Relaxed structures: Cmcm YSi(001) on P63/mmc V2GaC(0001)

4 cells of YSi(001) on 12 of V2GaC(0001), with [100] along [1-210]; the film is strained by +2.1% and −4.2% in the plane and +0.1% along its normal. The learned potential PET-MAD placed the film on the substrate, for up to three pairs of terminations. DFT then relaxed up to 6 Å on each side of the interface, with the rest of the substrate held and the rest of the film rigid, and the same atoms of each slab alone.

The interface (24 C, 24 Ga, 24 Si, 48 V and 24 Y atoms), relaxed in r2SCAN+rVV10:
144
Lattice="-4.368 -7.5657 0 8.7361 -5.0438 0 0 0 35.84" pbc="T T F"
Ga 1.457 -10.923 6.675
Ga 4.369 -10.923 6.675
Ga -2.911 -8.401 6.675
Ga 0.001 -8.401 6.675
Ga 2.913 -8.401 6.675
Ga 5.825 -8.401 6.675
Ga -1.455 -5.879 6.675
Ga 1.457 -5.879 6.675
Ga 4.369 -5.879 6.675
Ga 7.281 -5.879 6.675
Ga 0.001 -3.357 6.675
Ga 2.913 -3.357 6.675
V 2.912 -11.766 8.76
V -1.456 -9.244 8.76
V 1.456 -9.244 8.76
V 4.368 -9.244 8.76
V -2.912 -6.723 8.76
V 0 -6.723 8.76
V 2.912 -6.723 8.76
V 5.824 -6.723 8.76
V -1.456 -4.201 8.76
V 1.456 -4.201 8.76
V 4.368 -4.201 8.76
V 0 -1.679 8.76
C 4.366 -12.606 9.861
C -0.002 -10.084 9.861
C 2.91 -10.084 9.861
C 5.822 -10.084 9.861
C -1.458 -7.563 9.861
C 1.454 -7.563 9.861
C 4.366 -7.563 9.861
C 7.278 -7.562 9.861
C -0.002 -5.041 9.861
C 2.91 -5.041 9.861
C 5.822 -5.041 9.861
C 1.454 -2.519 9.861
V 1.455 -10.925 10.963
V 4.367 -10.925 10.963
V -2.913 -8.403 10.963
V -0.001 -8.403 10.963
V 2.911 -8.403 10.963
V 5.823 -8.403 10.963
V -1.457 -5.882 10.963
V 1.455 -5.882 10.963
V 4.367 -5.882 10.963
V 7.279 -5.882 10.963
V -0.001 -3.36 10.963
V 2.911 -3.36 10.963
Ga 2.908 -11.765 13.041
Ga 1.448 -9.222 13.047
Ga -2.911 -6.739 13.035
Ga 2.911 -6.723 13.044
Ga -1.473 -4.192 13.047
Ga 4.344 -4.206 13.047
Ga 0.014 -1.673 13.035
Ga -1.446 -9.251 13.062
Ga 4.367 -9.233 13.052
Ga 0.005 -6.727 13.057
Ga 5.813 -6.728 13.052
Ga 1.462 -4.203 13.057
V 1.425 -10.909 15.104
V 4.396 -10.93 15.114
V -1.49 -5.9 15.125
V 7.297 -5.906 15.114
V -0.002 -3.323 15.125
V -2.906 -8.408 15.153
V 0.005 -8.404 15.174
V 2.904 -8.362 15.158
V 5.807 -8.395 15.161
V 1.497 -5.907 15.152
V 4.327 -5.898 15.159
V 2.914 -3.366 15.174
C -0.026 -5.028 16.14
C 2.906 -10.049 16.175
C -4.35 -7.575 16.247
C 5.79 -5.056 16.176
C -0.004 -10.084 16.271
C -1.466 -7.563 16.288
C 1.475 -7.556 16.336
C 4.365 -7.563 16.322
C -2.918 -5.064 16.265
C 2.914 -5.062 16.336
C -1.44 -2.504 16.264
C 1.45 -2.512 16.288
V 2.863 -11.738 17.147
V 4.337 -9.305 17.329
V 5.86 -6.668 17.33
V -0.019 -6.632 17.278
V -1.47 -4.194 17.285
V 1.367 -4.231 17.277
V -1.448 -9.251 17.378
V 1.47 -9.284 17.36
V -2.924 -6.748 17.409
V 4.408 -4.196 17.361
V 0.015 -1.658 17.409
V 2.975 -6.76 17.51
Si -0.229 -4.914 19.292
Si 2.907 -8.951 19.379
Si 4.835 -5.61 19.38
Si 1.611 -0.93 19.391
Y 7.849 -4.534 19.722
Y 5.741 -8.36 19.776
Y 0.213 -7.835 19.806
Y 2.522 -3.836 19.806
Y -2.306 -6.231 21.411
Y 5.337 -3.084 21.403
Y -0.127 -2.457 21.409
Si 3.893 -9.809 21.528
Si 6.071 -6.037 21.529
Si 0.628 -5.409 21.524
Y 3.138 -6.858 21.566
Si 2.777 -1.606 21.576
Si 2.54 -9.049 23.43
Y 5.533 -8.241 23.445
Si 4.736 -5.245 23.43
Si -0.739 -4.62 23.401
Y 7.711 -4.454 23.435
Si 1.449 -0.839 23.448
Y 0.061 -7.612 23.453
Y 2.253 -3.815 23.453
Si 3.889 -9.811 25.341
Si 6.073 -6.028 25.341
Si 0.613 -5.398 25.341
Si 2.797 -1.615 25.341
Y 3.103 -6.84 25.36
Y -2.357 -6.209 25.36
Y 5.287 -3.057 25.36
Y -0.173 -2.426 25.36
Si 2.579 -9.058 27.296
Y 5.553 -8.253 27.272
Y 0.093 -7.623 27.272
Si 4.763 -5.275 27.296
Si -0.697 -4.644 27.296
Y 7.737 -4.47 27.272
Y 2.277 -3.84 27.272
Si 1.487 -0.861 27.296
Si 3.792 -9.757 29.223
Y 3.161 -6.87 29.207
Y -2.299 -6.24 29.207
Si 5.976 -5.974 29.223
Si 0.516 -5.343 29.223
Y 5.345 -3.087 29.207
Y -0.115 -2.457 29.207
Si 2.7 -1.561 29.223

The strained slab of Cmcm YSi(001) alone (24 Si and 24 Y atoms), relaxed in r2SCAN+rVV10:
48
Lattice="-4.368 -7.5657 0 8.7361 -5.0438 0 0 0 23.04" pbc="T T F"
Si 2.637 -9.093 6.649
Si 4.821 -5.31 6.649
Si -0.639 -4.679 6.649
Si 1.545 -0.896 6.649
Y 5.461 -8.201 6.682
Y 0.001 -7.571 6.682
Y 7.645 -4.418 6.682
Y 2.185 -3.788 6.682
Si 3.826 -9.779 8.592
Y 3.054 -6.811 8.606
Y -2.406 -6.181 8.606
Si 6.01 -5.996 8.592
Si 0.55 -5.366 8.592
Y 5.238 -3.028 8.606
Y -0.222 -2.398 8.606
Si 2.734 -1.583 8.592
Y 5.496 -8.221 10.544
Y 0.036 -7.591 10.544
Y 7.68 -4.438 10.544
Y 2.22 -3.808 10.544
Si 2.516 -9.023 10.57
Si 4.7 -5.24 10.57
Si -0.76 -4.61 10.57
Si 1.424 -0.827 10.57
Si 3.868 -9.802 12.462
Y 3.082 -6.83 12.481
Y -2.377 -6.199 12.481
Si 6.052 -6.019 12.462
Si 0.592 -5.388 12.462
Y 5.266 -3.047 12.481
Y -0.193 -2.417 12.481
Si 2.776 -1.605 12.462
Si 2.558 -9.048 14.417
Y 5.532 -8.243 14.393
Y 0.072 -7.613 14.393
Si 4.742 -5.265 14.417
Si -0.718 -4.635 14.417
Y 7.716 -4.461 14.393
Y 2.256 -3.83 14.393
Si 1.466 -0.852 14.417
Si 3.771 -9.747 16.344
Y 3.14 -6.86 16.328
Y -2.32 -6.23 16.328
Si 5.955 -5.964 16.344
Si 0.495 -5.334 16.344
Y 5.324 -3.077 16.328
Y -0.136 -2.447 16.328
Si 2.679 -1.551 16.344
